Relaxed point defects in ZnAlSbTe (R3m)

Each is one defect in a periodic cell, named by the atoms that it adds and removes. Nearby atoms may have rearranged, and its site needn't be the most stable one. Unless it was free, the lattice is the bulk crystal's, which may come from another functional.

One Te vacancy (Al16Sb16Te15Zn16), relaxed in r2SCANh:
63
Lattice="8.6825 -5.0129 -7.0857 0 10.0257 -7.0857 8.6825 5.0129 7.0857" pbc="T T T"
Sb 8.704 5.005 -11.564
Te 4.389 7.496 -8.072
Te 8.664 0.017 -8.005
Te 6.526 3.763 -8.02
Te 10.869 3.755 -8.037
Te 8.69 7.512 -8.02
Te 13.003 7.533 -8.005
Zn 10.81 -1.3 -7.096
Zn 4.384 2.447 -7.093
Zn 2.221 6.302 -7.095
Zn 15.218 6.333 -7.096
Zn 4.339 9.97 -7.095
Zn 8.698 2.54 -7.035
Zn 13.023 2.511 -7.048
Zn 10.835 6.242 -7.035
Zn 6.594 6.223 -6.937
Sb 6.501 -1.256 -4.481
Sb 10.868 -1.319 -4.484
Sb 4.358 2.495 -4.479
Sb 13.016 2.515 -4.455
Sb 2.242 6.258 -4.476
Sb 15.263 6.292 -4.484
Sb 4.388 9.975 -4.476
Sb 8.705 10.023 -4.479
Sb 13.025 10.043 -4.481
Sb 8.732 2.527 -4.419
Sb 10.864 6.219 -4.419
Sb 6.741 6.138 -4.262
Al 8.672 -2.522 -3.61
Al 10.86 1.183 -3.621
Al 6.544 1.256 -3.649
Al 0.055 5.044 -3.584
Al 4.429 5.002 -3.625
Al 13.092 5.048 -3.621
Al 6.569 8.709 -3.625
Al 10.87 8.75 -3.649
Al 2.196 8.762 -3.618
Al 15.206 8.796 -3.61
Al 4.346 12.476 -3.584
Al 8.948 4.864 -3.075
Te 2.187 1.216 -0.993
Te 6.532 1.207 -0.968
Te 10.834 1.337 -0.983
Te 15.198 1.255 -0.954
Te 4.311 5.017 -0.952
Te 12.946 4.994 -0.983
Te 6.497 8.803 -0.952
Te 10.907 8.784 -0.968
Te 8.726 12.543 -0.993
Zn 10.23 4.124 -0.682
Zn 0.013 -0.003 -0.011
Zn 8.759 -0.001 -0.007
Zn 12.984 0.056 -0.012
Zn 15.13 3.773 -0.012
Zn 6.15 3.527 0.149
Zn 8.707 7.955 0.149
Sb 10.782 3.805 2.273
Sb 6.523 3.749 2.677
Sb 8.701 7.522 2.677
Al 8.763 2.525 3.413
Al 12.936 2.562 3.366
Al 10.881 6.194 3.413
Al 6.491 6.282 3.471
